Relaxed surfaces of ZnAl2Te4 (I-4)

Miller indices refer to the conventional cell with roughly a = 6.0 Å, c = 11.9 Å. A slab's termination, or an adsorbate's site, needn't be the most stable one. Unless it was free, the lattice is the bulk crystal's, which may come from another functional.

A (100) slab (8 Al, 16 Te and 4 Zn atoms), relaxed in r2SCAN+rVV10:
28
Lattice="5.9981 0 0 0 11.8335 0 0 0 26.4378" pbc="T T F"
Te 4.434 1.385 6.968
Te 1.553 4.506 7.064
Al 3.04 2.889 8.457
Zn 5.617 0.508 8.99
Al 0.401 5.431 9.079
Te 1.563 7.523 10.089
Te 4.423 10.254 10.11
Te 1.531 1.636 10.302
Te 4.464 4.304 10.286
Zn 3.009 5.97 11.735
Al 5.982 8.882 11.733
Al 2.983 11.802 11.693
Te 4.56 1.561 13.105
Te 1.417 4.359 13.144
Te 4.437 7.477 13.332
Te 1.582 10.276 13.293
Zn 5.988 0.053 14.702
Al 3.015 2.965 14.705
Al 0.016 5.885 14.745
Te 1.468 7.553 16.136
Te 4.533 10.221 16.151
Te 1.436 1.606 16.349
Te 4.575 4.337 16.328
Zn 3.38 6.425 17.448
Al 2.598 11.347 17.359
Al 5.957 8.805 17.981
Te 1.446 10.423 19.374
Te 4.564 7.302 19.47

A (102) slab (10 Al, 20 Te and 5 Zn atoms), relaxed in r2SCAN+rVV10 with the first 7 atoms held:
35
Lattice="5.9981 0 0 0 16.8504 0 0 0 22.9286" pbc="T T F"
Te 4.408 6.19 11.342
Te 4.589 14.514 11.442
Al 0 4.098 11.457
Zn 0 8.31 11.457
Te 4.57 10.545 11.459
Al 0 16.735 11.457
Te 4.427 1.991 11.586
Te 4.704 6.271 6.587
Te 4.301 2.073 7.012
Te 4.404 10.421 7.147
Te 4.349 14.695 7.054
Al 5.518 4.106 7.737
Al 5.683 8.251 7.766
Zn 5.606 12.696 7.863
Al 3.056 14.737 9.245
Te 1.356 16.742 9.197
Zn 3.054 1.938 9.269
Te 1.541 4.247 9.343
Te 1.677 8.151 9.375
Al 2.961 10.453 9.379
Te 1.488 12.573 9.603
Te 1.506 12.481 13.401
Te 1.627 0.053 13.548
Te 1.584 3.957 13.532
Zn 2.984 14.655 13.523
Al 3.022 10.261 13.608
Al 3.03 6.197 13.654
Te 1.359 8.264 13.739
Al 5.579 12.454 15.057
Al 5.681 -0.002 15.234
Zn 5.551 4.064 15.191
Te 4.318 6.177 15.827
Te 4.451 10.341 15.778
Te 4.41 14.637 15.839
Te 4.673 1.93 16.371

A (100) slab (12 Al, 24 Te and 6 Zn atoms), relaxed in r2SCAN+rVV10 with the first 18 atoms held:
42
Lattice="5.9981 0 0 0 11.8335 0 0 0 32.4358" pbc="T T F"
Te 4.57 1.571 13.128
Te 1.409 4.346 13.148
Te 4.427 7.488 13.31
Te 1.59 10.263 13.29
Zn 0 0 14.718
Al 2.999 2.958 14.718
Al 0 5.917 14.718
Te 1.571 7.488 16.127
Te 4.408 10.263 16.147
Te 1.428 1.571 16.309
Te 4.589 4.346 16.289
Al 2.999 0 17.717
Zn 2.999 5.917 17.717
Al 0 8.875 17.717
Te 4.57 1.571 19.126
Te 1.409 4.346 19.146
Te 4.427 7.488 19.308
Te 1.59 10.263 19.288
Te 4.43 1.379 6.966
Te 1.558 4.502 7.062
Al 3.04 2.882 8.459
Zn 5.622 0.509 8.988
Al 0.399 5.426 9.072
Te 1.564 7.518 10.079
Te 4.419 10.264 10.112
Te 1.532 1.636 10.309
Te 4.468 4.295 10.287
Zn 2.999 5.951 11.727
Al 5.989 8.889 11.717
Al 2.997 11.818 11.709
Zn 0 0.035 20.708
Al 3.009 2.972 20.719
Al 0.002 5.901 20.727
Te 1.467 7.552 22.127
Te 4.529 10.212 22.149
Te 4.579 4.348 22.324
Te 1.435 1.601 22.356
Zn 3.375 6.425 23.448
Al 2.6 11.343 23.364
Al 5.957 8.798 23.977
Te 1.441 10.418 25.374
Te 4.567 7.296 25.469
